Relaxed structures from a DFT study of Cu on Ga's site at the As core of the 90° Shockley partial in GaAs (F-43m)

They can include metastable forms and reference structures, such as a clean host or a free molecule. Learned potentials proposed many of the starting structures, and made any amorphous part.

The defect in the dipole's cell (As288CuGa287, charge -2), relaxed in r2SCAN:
576
Lattice="19.6274 -19.6999 0.0151 21.968 19.6999 -0.0305 0 0 16.0337" pbc="T T T"
Ga 22.718 -15.997 0.009
As 15.677 -13.532 0.009
As 22.622 -13.539 0.006
Ga 17.994 -12.712 0.009
As 17.968 -10.25 0.007
As 10.982 -10.244 0.018
Ga 20.286 -9.435 0.005
As 20.323 -6.976 0.005
As 27.206 -6.987 0
Ga 22.641 -6.152 0.003
Ga 29.51 -6.178 0.021
Ga 8.595 -6.113 0.015
As 36.218 -3.793 -0.008
As 8.502 -3.656 0.015
As 22.761 -3.695 0
As 29.577 -3.734 0.025
Ga 3.806 -2.865 0.013
Ga 18.191 -2.867 0
Ga 25.082 -2.862 -0.002
As 18.534 -0.424 0
Ga 1.101 0.414 0.021
As 35.433 2.832 0.015
As 21.149 2.868 -0.004
As 14.362 3.001 -0.009
Ga 23.487 3.699 -0.003
Ga 37.736 3.705 -0.015
Ga 16.645 3.751 0
As 30.605 6.111 0.023
As 16.713 6.186 0.006
As 23.591 6.157 -0.002
Ga 19.009 6.99 -0.001
Ga 25.926 6.968 0.004
Ga 32.937 6.963 0.002
As 12.133 9.415 -0.011
As 19.025 9.436 0.003
As 25.952 9.433 -0.003
Ga 14.427 10.219 0.029
Ga 21.323 10.263 -0.006
Ga 28.277 10.262 0.008
As 21.28 12.718 -0.009
As 28.246 12.728 -0.008
Ga 16.681 13.471 -0.009
Ga 23.582 13.542 -0.013
As 23.471 15.998 -0.022
Ga 18.836 16.802 -0.021
As 3.445 -0.414 0.077
Ga 7.907 0.4 0.057
Ga 30.642 3.615 0.136
As 14.396 12.655 0.076
Ga 31.88 -2.915 0.213
Ga 13.888 0.619 0.269
As 32.333 -0.546 0.821
Ga 11.644 0.611 1.302
As 34.709 -0.616 1.721
Ga 12.178 -6.046 1.942
As 12.24 -3.564 1.85
Ga 24.335 0.415 1.936
As 10.971 2.933 1.894
Ga 8.704 7.016 1.945
As 16.973 -16.819 2.009
Ga 19.274 -15.989 2.014
As 19.166 -13.535 2.011
As 26.046 -13.504 1.988
Ga 14.465 -12.737 2.013
Ga 21.47 -12.717 2.008
As 14.47 -10.253 2.007
As 21.437 -10.263 2.006
As 28.308 -10.254 1.989
Ga 30.616 -9.494 2.002
Ga 9.818 -9.386 2.028
Ga 16.8 -9.429 2.013
Ga 23.738 -9.434 2.006
As 30.605 -7.071 2.01
As 16.841 -6.961 2.018
As 23.767 -6.985 2.005
As 9.829 -6.892 2.015
Ga 19.178 -6.15 2.011
Ga 26.071 -6.172 2
As 5.023 -3.668 2.025
As 19.306 -3.691 2.017
As 26.164 -3.726 1.995
Ga 35.083 -3.021 2.009
Ga 21.645 -2.858 2.002
Ga 28.453 -2.884 2.005
Ga 14.684 -2.806 1.978
As 28.897 -0.491 1.96
As 21.972 -0.412 1.985
Ga 17.503 0.411 2.032
Ga 39.259 0.425 1.973
As 4.237 2.873 1.998
As 17.721 2.868 2.004
As 24.653 2.865 1.987
Ga 34.076 3.581 2.006
Ga 20.027 3.695 2.004
Ga 27.041 3.651 1.998
Ga 6.491 3.755 1.96
Ga 13.214 3.822 1.969
As 27.101 6.131 2
As 34.111 6.088 1.99
As 13.272 6.24 2.002
As 20.133 6.151 2.003
Ga 29.452 6.942 2.038
Ga 15.577 6.988 2.01
Ga 22.444 6.982 2.002
As 15.581 9.423 2.026
As 22.475 9.442 2
As 29.465 9.435 2.012
Ga 17.871 10.243 2.008
Ga 24.792 10.268 2
As 17.828 12.689 2.007
As 24.761 12.731 1.995
Ga 20.111 13.526 1.996
Ga 27.079 13.571 2
As 19.998 15.978 1.983
Ga 22.277 16.816 1.98
As 21.951 19.273 1.984
Ga 32.88 -6.255 2.119
Ga 7.343 -2.789 2.063
As 15.211 -0.397 2.059
Ga 4.646 0.424 2.064
As 31.743 2.68 2.114
As 32.824 -3.833 2.249
As 7.03 -0.336 2.202
Cu 31.021 0.413 2.518
As 11.755 -0.358 3.632
Ga 35.652 0.402 3.841
Ga 11.191 -2.747 3.912
As 38.058 -0.426 3.916
Ga 27.683 0.369 3.859
Ga 9.859 3.805 3.924
As 9.847 6.236 3.941
As 20.436 -16.825 4.016
Ga 22.726 -15.996 4.02
As 15.671 -13.546 4.011
As 22.617 -13.545 4.013
Ga 17.99 -12.723 4.013
Ga 24.908 -12.72 4.007
As 10.982 -10.257 4.025
As 17.969 -10.261 4.011
As 24.866 -10.275 4.007
Ga 27.161 -9.47 3.998
Ga 13.303 -9.384 4.003
Ga 20.287 -9.442 4.01
As 20.326 -6.985 4.01
As 27.161 -7.041 4.005
As 13.323 -6.894 3.982
Ga 29.468 -6.306 4.012
Ga 22.64 -6.154 4.006
Ga 15.68 -6.107 4.02
Ga 8.673 -5.998 4.026
As 29.454 -3.901 3.991
As 36.227 -3.767 4.028
As 22.76 -3.701 4.003
As 15.778 -3.64 4.03
As 8.698 -3.49 4.03
Ga 3.78 -2.877 4.017
Ga 25.078 -2.874 3.993
Ga 18.161 -2.849 4.018
As 3.44 -0.421 4.016
As 25.359 -0.428 3.972
Ga 1.12 0.419 3.994
Ga 14.055 0.398 4.046
Ga 20.876 0.417 4.023
As 28.182 2.806 4.014
As 14.287 2.871 3.957
As 21.163 2.869 4.003
As 35.397 2.855 3.975
As 7.575 3 3.988
Ga 16.584 3.684 4.002
Ga 23.502 3.694 3.993
Ga 37.727 3.689 3.974
As 16.684 6.139 4.012
As 23.605 6.159 3.999
Ga 32.935 6.945 3.997
Ga 12.138 7.023 4.003
Ga 18.985 6.96 4.005
Ga 25.94 6.979 3.998
As 12.129 9.448 4.009
As 19.012 9.412 4.007
As 25.974 9.454 4
Ga 14.437 10.207 4.037
Ga 21.31 10.249 4.004
Ga 28.305 10.302 4.007
As 21.27 12.705 3.999
As 28.306 12.788 3.998
Ga 16.681 13.489 4.019
Ga 23.571 13.531 3.995
As 23.453 15.986 3.986
Ga 18.837 16.824 3.979
As 18.524 -0.406 4.076
Ga 30.625 3.576 4.066
As 30.602 6.087 4.065
As 14.415 12.633 4.074
Ga 31.643 -2.955 4.264
Ga 8.07 0.61 4.288
As 31.117 -0.564 4.706
Ga 10.309 0.602 5.326
As 28.845 -0.626 5.77
As 34.76 -0.478 5.918
Ga 39.239 0.415 5.921
As 10.942 2.925 5.905
As 16.952 -16.826 6.011
Ga 19.262 -16 6.018
As 19.157 -13.543 6.02
As 26.044 -13.503 6.025
Ga 14.498 -12.709 6.014
Ga 21.465 -12.725 6.019
As 21.43 -10.269 6.017
As 28.309 -10.258 6.001
As 14.482 -10.237 6.003
Ga 30.61 -9.474 6.03
Ga 9.818 -9.392 6.027
Ga 16.812 -9.426 6.013
Ga 23.731 -9.443 6.01
As 16.853 -6.965 6.009
As 23.754 -6.996 6.013
As 30.603 -7.048 6.036
As 9.827 -6.898 6.028
Ga 19.186 -6.153 6.013
Ga 26.06 -6.199 6.01
Ga 12.174 -6.05 6.006
As 26.125 -3.758 6.011
As 4.997 -3.698 6.013
As 19.316 -3.698 6.009
As 12.227 -3.562 6.005
Ga 28.426 -3.019 5.982
Ga 21.654 -2.865 6.009
Ga 35.064 -2.936 6.013
Ga 7.303 -2.809 6.013
As 21.99 -0.42 6.018
Ga 24.317 0.428 5.991
As 4.233 2.877 6.012
As 17.7 2.864 6.011
As 24.636 2.876 6.005
Ga 13.233 3.716 5.97
Ga 20.021 3.684 6.004
Ga 27.007 3.68 5.979
Ga 34.221 3.669 6.025
Ga 6.497 3.757 6.018
As 20.128 6.144 6.008
As 27.088 6.149 6.01
As 34.149 6.143 6.002
As 13.258 6.165 5.99
Ga 8.709 7.006 5.963
Ga 15.557 6.963 6.017
Ga 22.443 6.971 6.002
Ga 29.433 6.968 6.034
As 15.574 9.404 6.037
As 22.472 9.431 6.005
As 29.458 9.45 6.02
Ga 17.869 10.222 6.011
Ga 24.789 10.253 6.003
As 17.836 12.666 6.009
As 24.751 12.714 5.998
Ga 20.112 13.53 6.001
Ga 27.066 13.547 5.995
As 20 15.987 5.986
Ga 22.281 16.825 5.989
As 21.97 19.285 5.964
Ga 32.898 -6.275 6.092
Ga 14.64 -2.779 6.056
As 6.748 -0.399 6.093
Ga 4.467 0.414 6.053
Ga 17.327 0.419 6.072
As 31.907 2.8 6.136
As 32.854 -3.851 6.164
As 14.931 -0.329 6.197
Ga 32.494 0.383 6.442
As 10.198 -0.385 7.635
Ga 10.813 -2.773 7.912
As 25.506 -0.421 7.944
Ga 27.911 0.398 7.879
Ga 35.914 0.382 7.872
Ga 9.874 3.773 7.925
As 20.428 -16.826 8.024
Ga 22.718 -15.997 8.025
As 15.675 -13.535 8.023
As 22.622 -13.539 8.023
Ga 17.995 -12.713 8.026
Ga 24.905 -12.678 8.016
As 10.98 -10.255 8.035
As 17.967 -10.251 8.023
As 24.879 -10.235 8.016
Ga 13.311 -9.418 8.012
Ga 20.287 -9.435 8.022
Ga 27.184 -9.432 8.005
As 20.323 -6.976 8.023
As 27.203 -6.987 8.016
As 13.353 -6.943 7.989
Ga 22.642 -6.151 8.019
Ga 29.51 -6.193 8.036
Ga 8.594 -6.114 8.032
Ga 15.701 -6.14 8.016
As 36.22 -3.794 8.001
As 8.501 -3.657 8.033
As 15.83 -3.683 8.011
As 22.764 -3.693 8.019
As 29.563 -3.741 8.029
Ga 3.806 -2.864 8.029
Ga 18.191 -2.868 8.017
Ga 25.087 -2.862 8.008
As 18.535 -0.424 8.018
As 38.219 -0.438 7.963
Ga 1.102 0.414 8.035
Ga 20.859 0.418 8
As 28.193 2.845 7.979
As 35.44 2.822 8.014
As 7.63 2.881 7.998
As 21.15 2.868 8.012
As 14.362 3.001 8.007
Ga 23.488 3.699 8.006
Ga 37.746 3.704 8.002
Ga 16.646 3.751 8.016
As 30.602 6.099 8.04
As 9.842 6.207 7.961
As 16.713 6.186 8.021
As 23.59 6.157 8.013
Ga 32.938 6.949 8.009
Ga 12.14 6.984 7.992
Ga 19.009 6.989 8.014
Ga 25.924 6.966 8.014
As 12.134 9.413 8.003
As 19.025 9.436 8.019
As 25.951 9.432 8.013
Ga 14.43 10.21 8.043
Ga 21.323 10.263 8.009
Ga 28.276 10.26 8.024
As 21.28 12.718 8.005
As 28.246 12.726 8.009
Ga 16.684 13.467 8.007
Ga 23.582 13.542 8.003
As 23.471 15.998 7.993
Ga 18.841 16.798 7.994
As 3.445 -0.414 8.093
Ga 7.908 0.4 8.073
Ga 30.601 3.605 8.081
As 14.401 12.645 8.085
Ga 31.878 -3.011 8.231
Ga 13.888 0.619 8.285
As 32.437 -0.626 8.749
Ga 11.644 0.611 9.317
As 34.73 -0.619 9.767
As 12.239 -3.566 9.867
As 10.971 2.933 9.911
As 16.979 -16.818 10.026
Ga 19.281 -15.988 10.03
As 19.168 -13.534 10.027
As 26.046 -13.505 10.004
Ga 14.465 -12.75 10.03
Ga 21.473 -12.715 10.025
As 14.464 -10.264 10.024
As 21.439 -10.26 10.023
As 28.307 -10.256 10.005
Ga 30.617 -9.503 10.019
Ga 9.817 -9.391 10.044
Ga 16.798 -9.435 10.03
Ga 23.741 -9.431 10.023
As 30.606 -7.079 10.027
As 16.839 -6.965 10.035
As 23.771 -6.98 10.022
As 9.827 -6.896 10.031
Ga 19.176 -6.153 10.028
Ga 26.078 -6.17 10.018
Ga 12.177 -6.049 9.958
As 5.022 -3.668 10.041
As 19.305 -3.692 10.034
As 26.17 -3.715 10.015
Ga 35.104 -3.038 10.028
Ga 21.645 -2.859 10.02
Ga 28.479 -2.93 10.032
Ga 14.683 -2.808 9.995
As 28.79 -0.474 9.967
As 21.972 -0.411 10.004
Ga 17.501 0.411 10.047
Ga 24.333 0.421 9.95
Ga 39.266 0.427 9.985
As 4.237 2.873 10.014
As 17.721 2.869 10.021
As 24.646 2.869 10.004
Ga 34.148 3.56 10.023
Ga 20.028 3.695 10.02
Ga 27.028 3.658 10.012
Ga 6.491 3.755 9.976
Ga 13.214 3.821 9.985
As 27.095 6.132 10.016
As 34.098 6.068 10.009
As 13.272 6.239 10.018
As 20.133 6.151 10.019
Ga 8.704 7.014 9.961
Ga 15.578 6.985 10.027
Ga 22.444 6.982 10.018
As 15.582 9.419 10.042
As 22.475 9.442 10.017
As 29.464 9.429 10.028
Ga 17.872 10.241 10.024
Ga 24.791 10.266 10.017
As 17.83 12.687 10.023
As 24.761 12.729 10.011
Ga 20.114 13.523 10.012
Ga 27.078 13.571 10.016
As 20.002 15.976 9.999
Ga 22.28 16.815 9.995
As 21.956 19.272 9.999
Ga 32.892 -6.297 10.134
Ga 7.343 -2.789 10.079
As 15.21 -0.398 10.076
Ga 4.647 0.424 10.08
Ga 29.445 6.936 10.053
As 7.031 -0.336 10.218
As 31.705 2.766 10.151
As 32.851 -3.871 10.26
Ga 31.041 0.381 10.484
As 11.755 -0.359 11.648
Ga 11.19 -2.747 11.928
As 38.079 -0.43 11.932
Ga 27.66 0.394 11.935
Ga 35.688 0.405 11.905
Ga 9.859 3.803 11.94
As 20.438 -16.824 12.033
Ga 22.729 -15.995 12.036
As 15.673 -13.546 12.031
As 22.618 -13.544 12.03
Ga 17.994 -12.721 12.03
Ga 24.909 -12.72 12.024
As 10.98 -10.263 12.041
As 17.97 -10.261 12.029
As 24.866 -10.274 12.024
Ga 27.162 -9.473 12.015
Ga 13.302 -9.389 12.021
Ga 20.289 -9.441 12.027
As 20.328 -6.984 12.027
As 27.16 -7.042 12.024
As 13.322 -6.898 11.998
Ga 29.471 -6.325 12.031
Ga 22.642 -6.152 12.024
Ga 15.678 -6.109 12.036
Ga 8.672 -5.999 12.042
As 29.46 -3.914 12.025
As 22.763 -3.698 12.02
As 15.776 -3.642 12.046
As 8.698 -3.49 12.046
Ga 3.781 -2.877 12.034
Ga 25.082 -2.875 12.019
Ga 18.159 -2.849 12.034
As 3.443 -0.421 12.032
As 25.351 -0.422 11.993
Ga 1.125 0.42 12.008
Ga 20.871 0.418 12.039
As 28.159 2.823 12.045
As 14.287 2.871 11.973
As 21.162 2.87 12.021
As 35.412 2.852 12.013
As 7.574 2.999 12.005
Ga 16.584 3.684 12.019
Ga 23.501 3.697 12.016
Ga 37.745 3.693 11.993
As 16.684 6.139 12.03
As 9.847 6.234 11.958
As 23.603 6.161 12.017
Ga 32.94 6.938 12.026
Ga 12.138 7.02 12.02
Ga 18.985 6.96 12.023
Ga 25.938 6.978 12.021
As 12.13 9.445 12.027
As 19.012 9.412 12.024
As 25.974 9.453 12.017
Ga 21.311 10.248 12.021
Ga 28.303 10.302 12.023
As 21.271 12.704 12.016
As 28.305 12.788 12.013
Ga 16.687 13.483 12.036
Ga 23.572 13.53 12.012
As 23.453 15.985 12.002
Ga 18.847 16.818 11.997
As 36.235 -3.771 12.052
As 18.521 -0.406 12.092
Ga 14.054 0.397 12.063
As 30.597 6.093 12.087
Ga 14.441 10.197 12.055
As 14.422 12.622 12.098
Ga 30.589 3.598 12.164
Ga 31.672 -3.036 12.269
Ga 8.069 0.61 12.305
As 31.161 -0.634 12.803
Ga 10.308 0.602 13.343
As 28.858 -0.617 13.803
As 34.771 -0.483 13.946
Ga 39.252 0.418 13.944
As 10.942 2.925 13.922
As 16.956 -16.825 14.032
Ga 19.265 -15.999 14.035
As 19.159 -13.542 14.037
As 26.044 -13.503 14.042
Ga 14.499 -12.709 14.036
Ga 21.466 -12.724 14.036
As 21.431 -10.267 14.034
As 28.309 -10.258 14.019
As 14.482 -10.236 14.021
Ga 30.611 -9.476 14.047
Ga 9.818 -9.39 14.045
Ga 16.812 -9.426 14.031
Ga 23.733 -9.441 14.027
As 16.852 -6.965 14.025
As 23.757 -6.993 14.03
As 9.827 -6.897 14.043
Ga 19.186 -6.153 14.029
Ga 26.063 -6.196 14.031
Ga 12.174 -6.049 14.022
As 26.133 -3.753 14.032
As 4.997 -3.698 14.03
As 19.314 -3.698 14.024
As 12.227 -3.561 14.021
Ga 28.439 -3.022 14.021
Ga 21.652 -2.865 14.026
Ga 35.069 -2.94 14.037
Ga 7.303 -2.809 14.029
As 21.984 -0.419 14.032
Ga 24.308 0.431 14.021
As 4.233 2.877 14.029
As 17.7 2.865 14.029
As 24.634 2.877 14.028
Ga 13.233 3.715 13.987
Ga 20.021 3.684 14.022
Ga 27.004 3.679 14.041
Ga 6.497 3.757 14.035
As 20.128 6.145 14.026
As 27.087 6.149 14.032
As 34.149 6.144 14.029
As 13.258 6.164 14.009
Ga 8.709 7.005 13.98
Ga 15.557 6.962 14.036
Ga 22.442 6.971 14.023
As 22.472 9.431 14.023
As 29.457 9.454 14.034
Ga 17.869 10.222 14.029
Ga 24.788 10.253 14.021
As 17.837 12.666 14.029
As 24.751 12.714 14.015
Ga 20.114 13.529 14.019
Ga 27.066 13.547 14.012
As 20.002 15.986 14.008
Ga 22.283 16.824 14.006
As 21.978 19.285 13.979
As 30.604 -7.051 14.059
Ga 32.898 -6.278 14.11
Ga 14.639 -2.779 14.072
As 6.748 -0.399 14.11
Ga 4.467 0.414 14.071
Ga 17.325 0.419 14.088
Ga 34.221 3.671 14.06
Ga 29.43 6.974 14.067
As 15.574 9.403 14.059
As 32.858 -3.854 14.203
As 14.93 -0.329 14.214
As 31.904 2.801 14.177
Ga 32.538 0.397 14.556
As 10.198 -0.384 15.653
Ga 10.813 -2.772 15.928
Ga 35.923 0.391 15.903
Ga 9.874 3.774 15.942
As 20.427 -16.826 16.043
Ga 24.904 -12.677 16.033
As 24.879 -10.235 16.033
Ga 13.313 -9.412 16.03
Ga 27.184 -9.43 16.022
As 13.355 -6.938 16.005
Ga 15.703 -6.137 16.033
As 15.831 -3.681 16.028
As 25.502 -0.426 15.956
As 38.225 -0.434 15.975
Ga 20.857 0.418 16.018
Ga 27.916 0.387 15.995
As 28.22 2.838 16.011
As 7.63 2.881 16.015
As 9.842 6.207 15.978
Ga 12.14 6.985 16.01
